Relaxed structures: I4/mcm Fe2B(001) on P63/mmc NiSb(10-10)

3 cells of Fe2B(001) on 4 of NiSb(10-10), with [010] along [0001]; the film is strained by +2.7% and +0.4% in the plane and −1.7% along its normal. The learned potential PET-MAD placed the film on the substrate, for up to three pairs of terminations. DFT then relaxed up to 6 Å on each side of the interface, with the rest of the substrate held and the rest of the film rigid, and the same atoms of each slab alone.

The interface (36 B, 72 Fe, 32 Ni and 32 Sb atoms), relaxed in r2SCAN+rVV10:
172
Lattice="0 5.1015 0 -15.6593 0 0 0 0 40.32" pbc="T T F"
Sb -11.743 1.274 7.414
Sb -7.829 1.274 7.414
Sb -3.914 1.274 7.414
Sb 0.001 1.274 7.414
Ni -13.703 0.03 8.575
Ni -9.788 0.03 8.575
Ni -5.874 0.03 8.575
Ni -1.959 0.03 8.575
Ni -13.702 2.518 8.573
Ni -9.787 2.518 8.573
Ni -5.872 2.518 8.573
Ni -1.957 2.518 8.573
Sb -11.745 3.825 9.498
Sb -7.83 3.825 9.498
Sb -3.916 3.825 9.498
Sb -0.001 3.825 9.498
Sb -13.702 1.275 10.774
Sb -9.787 1.275 10.774
Sb -5.872 1.275 10.774
Sb -1.958 1.275 10.774
Ni -11.744 2.559 11.848
Ni -7.829 2.559 11.848
Ni -3.914 2.559 11.848
Ni 0 2.559 11.848
Ni -11.745 5.094 11.847
Ni -7.83 5.094 11.847
Ni -3.915 5.094 11.847
Ni -0.001 5.094 11.847
Sb -13.702 3.826 12.968
Sb -9.787 3.826 12.968
Sb -5.872 3.826 12.968
Sb -1.957 3.826 12.968
Sb -11.745 1.275 14.098
Sb -7.83 1.275 14.098
Sb -3.915 1.275 14.098
Sb 0 1.275 14.098
Ni -9.778 2.592 15.135
Ni -13.712 5.056 15.136
Ni -9.777 0.022 15.242
Ni -13.712 2.53 15.239
Ni -1.983 2.566 15.23
Ni -5.845 5.088 15.235
Ni -1.952 0.009 15.317
Ni -5.874 2.543 15.304
Sb -11.742 3.824 16.265
Sb -0.003 3.769 16.404
Sb -7.826 3.876 16.382
Sb -3.915 3.829 16.491
Sb -13.926 1.08 17.34
Sb -9.521 1.484 17.353
Sb -5.81 1.254 17.535
Sb -2.023 1.314 17.538
Ni -3.859 2.554 18.946
Ni -3.986 0.034 18.958
Ni -0.02 2.085 19.022
Ni -7.776 0.575 19.114
Ni -8.488 2.933 19.291
Sb -13.175 3.187 19.31
Sb -10.351 4.524 19.299
Ni -15.035 4.801 19.278
Ni -12.72 0.617 19.51
Ni -10.791 1.989 19.499
Sb -6.169 3.741 19.544
Sb -1.684 3.948 19.558
B -14.431 1.214 20.598
B -3.928 1.303 20.592
B -9.094 1.401 20.607
Fe -5.658 0.443 21.422
Fe -0.516 0.447 21.45
Fe -2.207 2.166 21.434
Fe -15.309 3.001 21.388
Fe -8.22 4.705 21.4
Fe -7.346 2.166 21.452
Fe -4.773 2.984 21.49
Fe -3.087 4.728 21.493
Fe -10.882 0.478 21.561
Fe -12.637 2.13 21.565
Fe -10.01 3.071 21.56
Fe -13.519 4.641 21.563
B -14.407 1.305 22.477
B -9.117 1.308 22.482
B -3.933 1.304 22.486
B -6.527 3.849 22.592
B -11.762 3.857 22.61
B -1.335 3.865 22.594
Fe -7.422 0.461 23.529
Fe -2.208 0.477 23.547
Fe -5.654 2.135 23.545
Fe -0.439 2.152 23.527
Fe -3.062 3 23.546
Fe -15.25 4.719 23.549
Fe -4.803 4.714 23.543
Fe -12.662 0.465 23.576
Fe -10.86 2.147 23.577
Fe -13.518 2.996 23.581
Fe -8.271 2.994 23.551
Fe -10.006 4.717 23.582
B -14.387 1.301 24.621
B -9.136 1.311 24.621
B -3.932 1.305 24.608
B -11.762 3.856 24.591
B -6.534 3.858 24.562
B -1.328 3.854 24.562
Fe -10.883 0.462 25.646
Fe -5.664 0.452 25.631
Fe -0.457 0.452 25.631
Fe -12.639 2.149 25.645
Fe -7.405 2.159 25.631
Fe -2.199 2.159 25.631
Fe -15.26 3.004 25.633
Fe -10.02 3.016 25.644
Fe -4.808 3.007 25.633
Fe -13.503 4.697 25.643
Fe -8.262 4.708 25.634
Fe -3.055 4.705 25.633
B -14.371 1.306 26.679
B -9.151 1.306 26.679
B -3.931 1.306 26.679
B -11.761 3.856 26.679
B -6.541 3.856 26.679
B -1.321 3.856 26.679
Fe -12.633 0.454 27.717
Fe -7.413 0.454 27.717
Fe -2.193 0.454 27.717
Fe -10.889 2.158 27.717
Fe -5.669 2.158 27.717
Fe -0.45 2.158 27.717
Fe -13.499 3.004 27.717
Fe -8.279 3.004 27.717
Fe -3.06 3.004 27.717
Fe -15.243 4.708 27.717
Fe -10.023 4.708 27.717
Fe -4.803 4.708 27.717
B -14.371 1.306 28.755
B -9.151 1.306 28.755
B -3.931 1.306 28.755
B -11.761 3.856 28.755
B -6.541 3.856 28.755
B -1.321 3.856 28.755
Fe -10.889 0.454 29.793
Fe -5.669 0.454 29.793
Fe -0.45 0.454 29.793
Fe -12.633 2.158 29.793
Fe -7.413 2.158 29.793
Fe -2.193 2.158 29.793
Fe -15.243 3.004 29.793
Fe -10.023 3.004 29.793
Fe -4.803 3.004 29.793
Fe -13.499 4.708 29.793
Fe -8.279 4.708 29.793
Fe -3.06 4.708 29.793
B -14.371 1.306 30.832
B -9.151 1.306 30.832
B -3.931 1.306 30.832
B -11.761 3.856 30.832
B -6.541 3.856 30.832
B -1.321 3.856 30.832
Fe -12.633 0.454 31.87
Fe -7.413 0.454 31.87
Fe -2.193 0.454 31.87
Fe -10.889 2.158 31.87
Fe -5.669 2.158 31.87
Fe -0.45 2.158 31.87
Fe -13.499 3.004 31.87
Fe -8.279 3.004 31.87
Fe -3.06 3.004 31.87
Fe -15.243 4.708 31.87
Fe -10.023 4.708 31.87
Fe -4.803 4.708 31.87
B -11.761 3.856 32.908
B -6.541 3.856 32.908
B -1.321 3.856 32.908

The strained slab of I4/mcm Fe2B(001) alone (36 B and 72 Fe atoms), relaxed in r2SCAN+rVV10:
108
Lattice="0 5.1015 0 -15.6593 0 0 0 0 25.6" pbc="T T F"
B -14.37 1.306 6.883
B -9.15 1.306 6.883
B -3.93 1.306 6.883
Fe -10.863 0.436 7.575
Fe -5.643 0.436 7.575
Fe -0.423 0.436 7.575
Fe -12.657 2.176 7.576
Fe -7.437 2.176 7.576
Fe -2.217 2.176 7.576
Fe -15.258 2.989 7.58
Fe -10.038 2.989 7.58
Fe -4.818 2.989 7.58
Fe -13.482 4.725 7.581
Fe -8.262 4.725 7.581
Fe -3.043 4.725 7.581
B -11.76 3.857 8.637
B -6.54 3.857 8.637
B -1.321 3.857 8.637
B -14.37 1.306 8.706
B -9.15 1.306 8.706
B -3.93 1.306 8.706
Fe -12.632 0.454 9.669
Fe -7.412 0.454 9.669
Fe -2.192 0.454 9.669
Fe -10.889 2.158 9.669
Fe -5.669 2.158 9.669
Fe -0.449 2.158 9.669
Fe -13.488 3.012 9.673
Fe -8.268 3.012 9.673
Fe -3.048 3.012 9.673
Fe -15.252 4.702 9.673
Fe -10.032 4.702 9.673
Fe -4.813 4.702 9.673
B -14.37 1.306 10.705
B -9.15 1.306 10.705
B -3.93 1.306 10.705
B -11.76 3.857 10.694
B -6.54 3.857 10.694
B -1.321 3.857 10.694
Fe -10.882 0.457 11.755
Fe -5.662 0.457 11.755
Fe -0.442 0.457 11.755
Fe -12.639 2.155 11.755
Fe -7.419 2.155 11.755
Fe -2.199 2.155 11.755
Fe -15.246 3.006 11.755
Fe -10.027 3.006 11.755
Fe -4.807 3.006 11.755
Fe -13.494 4.708 11.755
Fe -8.274 4.708 11.755
Fe -3.054 4.708 11.755
B -14.37 1.306 12.8
B -9.15 1.306 12.8
B -3.931 1.306 12.8
B -11.76 3.857 12.8
B -6.541 3.857 12.8
B -1.321 3.857 12.8
Fe -12.632 0.454 13.838
Fe -7.412 0.454 13.838
Fe -2.193 0.454 13.838
Fe -10.889 2.158 13.838
Fe -5.669 2.158 13.838
Fe -0.449 2.158 13.838
Fe -13.498 3.005 13.838
Fe -8.279 3.005 13.838
Fe -3.059 3.005 13.838
Fe -15.242 4.709 13.838
Fe -10.022 4.709 13.838
Fe -4.803 4.709 13.838
B -14.37 1.306 14.876
B -9.15 1.306 14.876
B -3.931 1.306 14.876
B -11.76 3.857 14.876
B -6.541 3.857 14.876
B -1.321 3.857 14.876
Fe -10.889 0.454 15.915
Fe -5.669 0.454 15.915
Fe -0.449 0.454 15.915
Fe -12.632 2.158 15.915
Fe -7.412 2.158 15.915
Fe -2.193 2.158 15.915
Fe -15.242 3.005 15.915
Fe -10.022 3.005 15.915
Fe -4.803 3.005 15.915
Fe -13.498 4.709 15.915
Fe -8.279 4.709 15.915
Fe -3.059 4.709 15.915
B -14.37 1.306 16.953
B -9.15 1.306 16.953
B -3.931 1.306 16.953
B -11.76 3.857 16.953
B -6.541 3.857 16.953
B -1.321 3.857 16.953
Fe -12.632 0.454 17.991
Fe -7.412 0.454 17.991
Fe -2.193 0.454 17.991
Fe -10.889 2.158 17.991
Fe -5.669 2.158 17.991
Fe -0.449 2.158 17.991
Fe -13.498 3.005 17.991
Fe -8.279 3.005 17.991
Fe -3.059 3.005 17.991
Fe -15.242 4.709 17.991
Fe -10.022 4.709 17.991
Fe -4.803 4.709 17.991
B -11.76 3.857 19.029
B -6.541 3.857 19.029
B -1.321 3.857 19.029

The interface (36 B, 72 Fe, 32 Ni and 32 Sb atoms), relaxed in r2SCAN+rVV10:
172
Lattice="0 5.1015 0 -15.6593 0 0 0 0 40.32" pbc="T T F"
Sb -11.743 1.274 7.45
Sb -7.829 1.274 7.45
Sb -3.914 1.274 7.45
Sb 0.001 1.274 7.45
Ni -13.703 0.03 8.61
Ni -9.788 0.03 8.61
Ni -5.874 0.03 8.61
Ni -1.959 0.03 8.61
Ni -13.702 2.518 8.609
Ni -9.787 2.518 8.609
Ni -5.872 2.518 8.609
Ni -1.957 2.518 8.609
Sb -11.745 3.825 9.534
Sb -7.83 3.825 9.534
Sb -3.916 3.825 9.534
Sb -0.001 3.825 9.534
Sb -13.702 1.275 10.809
Sb -9.787 1.275 10.809
Sb -5.872 1.275 10.809
Sb -1.958 1.275 10.809
Ni -11.744 2.559 11.884
Ni -7.829 2.559 11.884
Ni -3.914 2.559 11.884
Ni 0 2.559 11.884
Ni -11.745 5.094 11.883
Ni -7.83 5.094 11.883
Ni -3.915 5.094 11.883
Ni -0.001 5.094 11.883
Sb -13.702 3.826 13.003
Sb -9.787 3.826 13.003
Sb -5.872 3.826 13.003
Sb -1.957 3.826 13.003
Sb -11.745 1.275 14.134
Sb -7.83 1.275 14.134
Sb -3.915 1.275 14.134
Sb 0 1.275 14.134
Ni -9.776 2.595 15.177
Ni -1.987 2.561 15.243
Ni -13.719 5.049 15.19
Ni -9.777 0.031 15.31
Ni -5.843 0.001 15.278
Ni -1.931 0.006 15.338
Ni -13.699 2.528 15.259
Ni -5.877 2.564 15.32
Sb -11.743 3.812 16.336
Sb -15.655 3.785 16.438
Sb -3.898 3.83 16.486
Sb -7.823 3.901 16.458
Sb -13.832 1.112 17.381
Sb -9.49 1.536 17.427
Sb -5.765 1.294 17.558
Sb -1.996 1.329 17.556
Ni -15.633 2.417 18.641
Ni -3.88 0.022 18.766
Ni -3.89 2.586 18.834
Ni -7.697 0.688 19.15
Ni -8.378 3.122 19.166
Ni -15.115 5.017 19.288
Sb -13.264 3.304 19.383
Sb -10.267 4.691 19.42
Ni -12.659 0.692 19.545
Ni -10.822 2.204 19.483
Sb -6.062 3.851 19.579
Sb -1.72 3.97 19.625
Fe -5.59 0.675 21.401
Fe -0.437 0.653 21.428
Fe -7.486 2.221 21.376
Fe -15.262 3.031 21.351
Fe -8.291 4.908 21.408
Fe -2.296 2.23 21.486
Fe -4.714 3.059 21.533
Fe -3.148 4.989 21.47
Fe -10.899 0.645 21.618
Fe -12.63 2.27 21.605
Fe -9.968 3.105 21.56
Fe -13.562 4.864 21.574
B -6.524 4 22.503
B -1.348 3.995 22.52
B -9.142 1.419 22.615
B -14.381 1.468 22.602
B -11.755 4 22.605
B -3.943 1.45 22.66
Fe -7.399 0.58 23.528
Fe -0.457 2.319 23.528
Fe -8.234 3.147 23.543
Fe -15.283 4.842 23.541
Fe -12.651 0.598 23.605
Fe -2.19 0.593 23.563
Fe -10.864 2.304 23.613
Fe -5.691 2.306 23.56
Fe -13.505 3.166 23.61
Fe -3.052 3.175 23.577
Fe -10.01 4.827 23.617
Fe -4.83 4.844 23.557
B -14.393 1.444 24.586
B -9.126 1.452 24.59
B -3.936 1.452 24.592
B -11.761 4.001 24.627
B -6.534 4.006 24.606
B -1.327 3.997 24.608
Fe -5.661 0.6 25.648
Fe -0.448 0.598 25.645
Fe -7.411 2.301 25.644
Fe -15.262 3.139 25.644
Fe -8.261 4.858 25.646
Fe -10.879 0.606 25.663
Fe -12.645 2.294 25.663
Fe -2.2 2.299 25.651
Fe -4.808 3.15 25.653
Fe -10.014 3.155 25.668
Fe -13.509 4.844 25.665
Fe -3.055 4.854 25.654
B -14.37 1.45 26.696
B -9.15 1.45 26.696
B -3.93 1.45 26.696
B -11.76 4.001 26.696
B -6.54 4.001 26.696
B -1.321 4.001 26.696
Fe -12.632 0.598 27.734
Fe -7.412 0.598 27.734
Fe -2.192 0.598 27.734
Fe -10.888 2.302 27.734
Fe -5.668 2.302 27.734
Fe -0.449 2.302 27.734
Fe -13.498 3.149 27.734
Fe -8.278 3.149 27.734
Fe -3.058 3.149 27.734
Fe -15.242 4.853 27.734
Fe -10.022 4.853 27.734
Fe -4.802 4.853 27.734
B -14.37 1.45 28.772
B -9.15 1.45 28.772
B -3.93 1.45 28.772
B -11.76 4.001 28.772
B -6.54 4.001 28.772
B -1.321 4.001 28.772
Fe -10.888 0.598 29.811
Fe -5.668 0.598 29.811
Fe -0.449 0.598 29.811
Fe -12.632 2.302 29.811
Fe -7.412 2.302 29.811
Fe -2.192 2.302 29.811
Fe -15.242 3.149 29.811
Fe -10.022 3.149 29.811
Fe -4.802 3.149 29.811
Fe -13.498 4.853 29.811
Fe -8.278 4.853 29.811
Fe -3.058 4.853 29.811
B -14.37 1.45 30.849
B -9.15 1.45 30.849
B -3.93 1.45 30.849
B -11.76 4.001 30.849
B -6.54 4.001 30.849
B -1.321 4.001 30.849
Fe -12.632 0.598 31.887
Fe -7.412 0.598 31.887
Fe -2.192 0.598 31.887
Fe -10.888 2.302 31.887
Fe -5.668 2.302 31.887
Fe -0.449 2.302 31.887
Fe -13.498 3.149 31.887
Fe -8.278 3.149 31.887
Fe -3.058 3.149 31.887
Fe -15.242 4.853 31.887
Fe -10.022 4.853 31.887
Fe -4.802 4.853 31.887
B -14.37 1.45 32.925
B -9.15 1.45 32.925
B -3.93 1.45 32.925
B -11.76 4.001 32.925
B -6.54 4.001 32.925
B -1.321 4.001 32.925

The strained slab of I4/mcm Fe2B(001) alone (36 B and 72 Fe atoms), relaxed in r2SCAN+rVV10:
108
Lattice="0 5.1015 0 -15.6593 0 0 0 0 25.6" pbc="T T F"
Fe -10.838 0.593 7.081
Fe -5.618 0.593 7.081
Fe -0.398 0.593 7.081
Fe -12.63 2.343 7.081
Fe -7.411 2.343 7.081
Fe -2.191 2.343 7.081
Fe -15.24 3.143 7.081
Fe -10.021 3.143 7.081
Fe -4.801 3.143 7.081
Fe -13.448 4.894 7.081
Fe -8.229 4.894 7.081
Fe -3.009 4.894 7.081
B -14.344 1.468 8.125
B -9.124 1.468 8.125
B -3.905 1.468 8.125
B -11.734 4.019 8.124
B -6.514 4.019 8.124
B -1.295 4.019 8.124
Fe -12.612 0.617 9.155
Fe -7.393 0.617 9.155
Fe -2.173 0.617 9.155
Fe -10.856 2.318 9.155
Fe -5.637 2.318 9.155
Fe -0.417 2.318 9.155
Fe -13.466 3.168 9.155
Fe -8.246 3.168 9.155
Fe -3.026 3.168 9.155
Fe -15.222 4.869 9.155
Fe -10.003 4.869 9.155
Fe -4.783 4.869 9.155
B -14.344 1.468 10.182
B -9.124 1.468 10.182
B -3.905 1.468 10.182
B -11.734 4.019 10.182
B -6.514 4.018 10.182
B -1.295 4.018 10.182
Fe -10.857 0.616 11.239
Fe -5.637 0.616 11.239
Fe -0.417 0.616 11.239
Fe -12.612 2.319 11.239
Fe -7.392 2.319 11.239
Fe -2.172 2.319 11.239
Fe -15.222 3.167 11.239
Fe -10.002 3.167 11.239
Fe -4.782 3.167 11.239
Fe -13.467 4.87 11.239
Fe -8.247 4.87 11.239
Fe -3.027 4.87 11.239
B -14.344 1.468 12.281
B -9.124 1.468 12.281
B -3.905 1.468 12.281
B -11.734 4.018 12.281
B -6.515 4.018 12.281
B -1.295 4.018 12.281
Fe -12.606 0.616 13.319
Fe -7.386 0.616 13.319
Fe -2.167 0.616 13.319
Fe -10.863 2.32 13.319
Fe -5.643 2.32 13.319
Fe -0.423 2.32 13.319
Fe -13.472 3.166 13.319
Fe -8.253 3.166 13.319
Fe -3.033 3.166 13.319
Fe -15.216 4.87 13.319
Fe -9.996 4.87 13.319
Fe -4.777 4.87 13.319
B -14.344 1.468 14.357
B -9.124 1.468 14.357
B -3.905 1.468 14.357
B -11.734 4.018 14.357
B -6.515 4.018 14.357
B -1.295 4.018 14.357
Fe -10.863 0.616 15.396
Fe -5.643 0.616 15.396
Fe -0.423 0.616 15.396
Fe -12.606 2.32 15.396
Fe -7.386 2.32 15.396
Fe -2.167 2.32 15.396
Fe -15.216 3.166 15.396
Fe -9.996 3.166 15.396
Fe -4.777 3.166 15.396
Fe -13.472 4.87 15.396
Fe -8.253 4.87 15.396
Fe -3.033 4.87 15.396
B -14.344 1.468 16.434
B -9.124 1.468 16.434
B -3.905 1.468 16.434
B -11.734 4.018 16.434
B -6.515 4.018 16.434
B -1.295 4.018 16.434
Fe -12.606 0.616 17.472
Fe -7.386 0.616 17.472
Fe -2.167 0.616 17.472
Fe -10.863 2.32 17.472
Fe -5.643 2.32 17.472
Fe -0.423 2.32 17.472
Fe -13.472 3.166 17.472
Fe -8.253 3.166 17.472
Fe -3.033 3.166 17.472
Fe -15.216 4.87 17.472
Fe -9.996 4.87 17.472
Fe -4.777 4.87 17.472
B -14.344 1.468 18.51
B -9.124 1.468 18.51
B -3.905 1.468 18.51
B -11.734 4.018 18.51
B -6.515 4.018 18.51
B -1.295 4.018 18.51

The interface (36 B, 72 Fe, 32 Ni and 32 Sb atoms), relaxed in r2SCAN+rVV10:
172
Lattice="0 5.1015 0 -15.6593 0 0 0 0 38.4" pbc="T T F"
Sb -11.743 1.274 6.79
Sb -7.829 1.274 6.79
Sb -3.914 1.274 6.79
Sb 0.001 1.274 6.79
Ni -13.702 2.518 7.949
Ni -9.787 2.518 7.949
Ni -5.872 2.518 7.949
Ni -1.957 2.518 7.949
Ni -13.703 0.03 7.95
Ni -9.788 0.03 7.95
Ni -5.874 0.03 7.95
Ni -1.959 0.03 7.95
Sb -11.745 3.825 8.873
Sb -7.83 3.825 8.873
Sb -3.916 3.825 8.873
Sb -0.001 3.825 8.873
Sb -13.702 1.275 10.15
Sb -9.787 1.275 10.15
Sb -5.872 1.275 10.15
Sb -1.958 1.275 10.15
Ni -11.744 2.559 11.224
Ni -7.829 2.559 11.224
Ni -3.914 2.559 11.224
Ni 0 2.559 11.224
Ni -11.745 5.094 11.223
Ni -7.83 5.094 11.223
Ni -3.915 5.094 11.223
Ni -0.001 5.094 11.223
Sb -13.702 3.826 12.344
Sb -9.787 3.826 12.344
Sb -5.872 3.826 12.344
Sb -1.957 3.826 12.344
Sb -11.745 1.275 13.474
Sb -7.83 1.275 13.474
Sb -3.915 1.275 13.474
Sb 0 1.275 13.474
Ni -5.889 0.066 14.642
Ni -13.719 2.486 14.642
Ni -9.694 2.6 14.567
Ni -5.923 2.647 14.556
Ni -13.752 5.006 14.556
Ni -1.865 5.053 14.567
Ni -9.797 0.054 14.715
Ni -1.967 2.498 14.715
Sb -11.746 3.797 15.636
Sb -3.916 3.857 15.636
Sb -0.035 3.708 15.932
Sb -7.864 3.946 15.932
Sb -13.582 1.022 16.762
Sb -5.752 1.532 16.762
Sb -1.745 1.054 16.928
Sb -9.575 1.5 16.928
Ni -3.944 0.103 17.765
Ni -11.773 2.451 17.765
Ni -15.31 0.145 18.426
Ni -7.48 2.412 18.423
Ni -0.544 2.623 18.562
Ni -8.373 5.035 18.562
Sb -2.958 3.251 18.867
Sb -10.788 4.405 18.867
Sb -13.845 3.256 18.953
Sb -6.015 4.401 18.953
Ni -12.745 0.778 19.259
Ni -4.916 1.778 19.259
B -3.965 0.144 20.272
B -14.387 0.175 20.325
B -11.795 2.412 20.272
B -6.558 2.381 20.325
B -1.352 2.596 20.403
B -9.181 5.061 20.403
Fe -0.477 0.918 21.081
Fe -8.307 1.638 21.081
Fe -15.362 3.54 21.081
Fe -7.533 4.117 21.081
Fe -10.926 0.823 21.167
Fe -3.096 1.733 21.167
Fe -10.079 3.315 21.186
Fe -4.842 3.421 21.186
Fe -12.671 4.236 21.186
Fe -2.249 4.343 21.186
Fe -5.773 0.748 21.287
Fe -13.603 1.808 21.287
B -14.413 0.031 22.207
B -3.978 0.015 22.242
B -11.808 2.541 22.242
B -6.584 2.525 22.207
B -1.367 2.589 22.227
B -9.197 5.069 22.227
Fe -7.47 0.843 23.235
Fe -2.243 0.863 23.241
Fe -15.3 1.713 23.235
Fe -10.073 1.693 23.241
Fe -8.317 3.381 23.239
Fe -0.487 4.277 23.239
Fe -12.672 0.844 23.265
Fe -4.843 1.712 23.265
Fe -13.55 3.414 23.263
Fe -3.104 3.417 23.257
Fe -10.933 4.24 23.257
Fe -5.72 4.244 23.263
B -14.421 0.014 24.301
B -3.978 0.006 24.299
B -6.591 2.542 24.301
B -11.807 2.55 24.299
B -1.367 2.561 24.288
B -9.196 5.097 24.288
Fe -10.935 0.855 25.333
Fe -5.715 0.855 25.333
Fe -0.496 0.855 25.333
Fe -13.545 1.701 25.333
Fe -8.325 1.701 25.333
Fe -3.106 1.701 25.333
Fe -15.289 3.406 25.333
Fe -10.069 3.406 25.333
Fe -4.849 3.406 25.333
Fe -12.679 4.252 25.333
Fe -7.459 4.252 25.333
Fe -2.239 4.252 25.333
B -14.417 0.003 26.371
B -9.197 0.003 26.371
B -3.977 0.003 26.371
B -11.807 2.554 26.371
B -6.587 2.554 26.371
B -1.368 2.554 26.371
Fe -12.679 0.855 27.409
Fe -7.459 0.855 27.409
Fe -2.239 0.855 27.409
Fe -15.289 1.701 27.409
Fe -10.069 1.701 27.409
Fe -4.849 1.701 27.409
Fe -13.545 3.406 27.409
Fe -8.325 3.406 27.409
Fe -3.106 3.406 27.409
Fe -10.935 4.252 27.409
Fe -5.715 4.252 27.409
Fe -0.496 4.252 27.409
B -14.417 0.003 28.447
B -9.197 0.003 28.447
B -3.977 0.003 28.447
B -11.807 2.554 28.447
B -6.587 2.554 28.447
B -1.368 2.554 28.447
Fe -10.935 0.855 29.485
Fe -5.715 0.855 29.485
Fe -0.496 0.855 29.485
Fe -13.545 1.701 29.485
Fe -8.325 1.701 29.485
Fe -3.106 1.701 29.485
Fe -15.289 3.406 29.485
Fe -10.069 3.406 29.485
Fe -4.849 3.406 29.485
Fe -12.679 4.252 29.485
Fe -7.459 4.252 29.485
Fe -2.239 4.252 29.485
B -14.417 0.003 30.524
B -9.197 0.003 30.524
B -3.977 0.003 30.524
B -11.807 2.554 30.524
B -6.587 2.554 30.524
B -1.368 2.554 30.524
Fe -12.679 0.855 31.562
Fe -7.459 0.855 31.562
Fe -2.239 0.855 31.562
Fe -15.289 1.701 31.562
Fe -10.069 1.701 31.562
Fe -4.849 1.701 31.562
Fe -13.545 3.406 31.562
Fe -8.325 3.406 31.562
Fe -3.106 3.406 31.562
Fe -10.935 4.252 31.562
Fe -5.715 4.252 31.562
Fe -0.496 4.252 31.562

The strained slab of I4/mcm Fe2B(001) alone (36 B and 72 Fe atoms), relaxed in r2SCAN+rVV10:
108
Lattice="0 5.1015 0 -15.6593 0 0 0 0 25.6" pbc="T T F"
B -14.411 0.003 7.411
B -9.191 0.003 7.411
B -3.972 0.003 7.411
B -11.801 2.554 7.41
B -6.581 2.554 7.411
B -1.362 2.554 7.41
Fe -10.913 0.867 8.067
Fe -5.694 0.867 8.067
Fe -0.474 0.867 8.067
Fe -13.523 1.69 8.067
Fe -8.303 1.69 8.067
Fe -3.083 1.69 8.067
Fe -15.299 3.418 8.067
Fe -10.079 3.418 8.067
Fe -4.86 3.418 8.067
Fe -12.689 4.241 8.067
Fe -7.47 4.241 8.067
Fe -2.25 4.241 8.067
B -14.412 0.004 9.235
B -9.192 0.004 9.235
B -3.972 0.004 9.235
B -11.801 2.554 9.235
B -6.582 2.554 9.235
B -1.362 2.554 9.235
Fe -12.675 0.849 10.196
Fe -7.455 0.849 10.196
Fe -2.236 0.849 10.196
Fe -15.285 1.708 10.196
Fe -10.065 1.708 10.196
Fe -4.846 1.708 10.196
Fe -13.538 3.4 10.196
Fe -8.318 3.4 10.196
Fe -3.098 3.4 10.196
Fe -10.928 4.258 10.196
Fe -5.708 4.258 10.196
Fe -0.488 4.258 10.196
B -14.411 0.003 11.228
B -9.192 0.003 11.228
B -3.972 0.003 11.228
B -11.802 2.554 11.228
B -6.582 2.554 11.228
B -1.362 2.554 11.228
Fe -10.93 0.855 12.281
Fe -5.71 0.855 12.281
Fe -0.49 0.855 12.281
Fe -13.54 1.702 12.281
Fe -8.32 1.702 12.281
Fe -3.1 1.702 12.281
Fe -15.283 3.406 12.281
Fe -10.063 3.406 12.281
Fe -4.844 3.406 12.281
Fe -12.673 4.253 12.281
Fe -7.454 4.253 12.281
Fe -2.234 4.253 12.281
B -14.411 0.003 13.319
B -9.192 0.003 13.319
B -3.972 0.003 13.319
B -11.802 2.554 13.319
B -6.582 2.554 13.319
B -1.362 2.554 13.319
Fe -12.673 0.855 14.357
Fe -7.454 0.855 14.357
Fe -2.234 0.855 14.357
Fe -15.283 1.702 14.357
Fe -10.063 1.702 14.357
Fe -4.844 1.702 14.357
Fe -13.54 3.406 14.357
Fe -8.32 3.406 14.357
Fe -3.1 3.406 14.357
Fe -10.93 4.253 14.357
Fe -5.71 4.253 14.357
Fe -0.49 4.253 14.357
B -14.411 0.003 15.396
B -9.192 0.003 15.396
B -3.972 0.003 15.396
B -11.802 2.554 15.396
B -6.582 2.554 15.396
B -1.362 2.554 15.396
Fe -10.93 0.855 16.434
Fe -5.71 0.855 16.434
Fe -0.49 0.855 16.434
Fe -13.54 1.702 16.434
Fe -8.32 1.702 16.434
Fe -3.1 1.702 16.434
Fe -15.283 3.406 16.434
Fe -10.063 3.406 16.434
Fe -4.844 3.406 16.434
Fe -12.673 4.253 16.434
Fe -7.454 4.253 16.434
Fe -2.234 4.253 16.434
B -14.411 0.003 17.472
B -9.192 0.003 17.472
B -3.972 0.003 17.472
B -11.802 2.554 17.472
B -6.582 2.554 17.472
B -1.362 2.554 17.472
Fe -12.673 0.855 18.51
Fe -7.454 0.855 18.51
Fe -2.234 0.855 18.51
Fe -15.283 1.702 18.51
Fe -10.063 1.702 18.51
Fe -4.844 1.702 18.51
Fe -13.54 3.406 18.51
Fe -8.32 3.406 18.51
Fe -3.1 3.406 18.51
Fe -10.93 4.253 18.51
Fe -5.71 4.253 18.51
Fe -0.49 4.253 18.51
